Relaxed surfaces of Co (Im-3m)

Miller indices refer to the conventional cell with roughly a = 2.8 Å. A slab's termination, or an adsorbate's site, needn't be the most stable one. Unless it was free, the lattice is the bulk crystal's, which may come from another functional.

A (211) slab (Co14, net moment 27.1 μB), relaxed in r2SCAN with the first 6 atoms held:
14
Lattice="2.4243 0 0 0 3.9589 0 0 0 28.8769" pbc="T T F"
Co 0.808 0 11.581
Co 1.616 1.979 12.724
Co 0 0 13.867
Co 0.808 1.979 15.01
Co 1.616 0 16.153
Co 0 1.979 17.296
Co 2.362 0 7.144
Co 0.787 1.979 8.086
Co 1.573 0 9.316
Co 0.004 1.979 10.432
Co 0.804 0 18.445
Co 1.66 1.979 19.561
Co 0.021 0 20.791
Co 0.871 1.979 21.733

A (110) slab (Co8, net moment 15.5 μB), relaxed in r2SCAN with the first 4 atoms held:
8
Lattice="2.4243 0 0 -0.8081 2.2857 0 0 0 27.8762" pbc="T T F"
Co 0 0 10.969
Co 0.808 1.143 12.948
Co 0 0 14.928
Co 0.808 1.143 16.907
Co 0 0 7.054
Co 0.808 1.143 8.976
Co 0 0 18.9
Co 0.808 1.143 20.823

A (321) slab (Co14, net moment 27.3 μB), relaxed in r2SCAN with the first 6 atoms held:
14
Lattice="2.4243 0 0 -0.8081 6.0473 0 0 0 23.7461" pbc="T T F"
Co 1.616 3.456 10.003
Co 0 1.296 10.751
Co 0 5.183 11.499
Co 0.808 3.024 12.247
Co 1.616 0.864 12.995
Co 1.616 4.751 13.743
Co 1.594 6.028 7.147
Co -0.009 3.905 7.817
Co 0.819 1.759 8.432
Co 0.766 5.628 9.272
Co 0.042 2.579 14.474
Co 0.797 0.401 15.314
Co 0.817 4.302 15.93
Co 1.639 2.179 16.599

A (100) slab (Co11, net moment 21.5 μB), relaxed in r2SCAN:
11
Lattice="2.7994 0 0 0 2.7994 0 0 0 28.0169" pbc="T T F"
Co 0 0 7.08
Co 1.4 1.4 8.346
Co 0 0 9.818
Co 1.4 1.4 11.204
Co 0 0 12.608
Co 1.4 1.4 14.008
Co 0 0 15.409
Co 1.4 1.4 16.813
Co 0 0 18.199
Co 1.4 1.4 19.671
Co 0 0 20.937
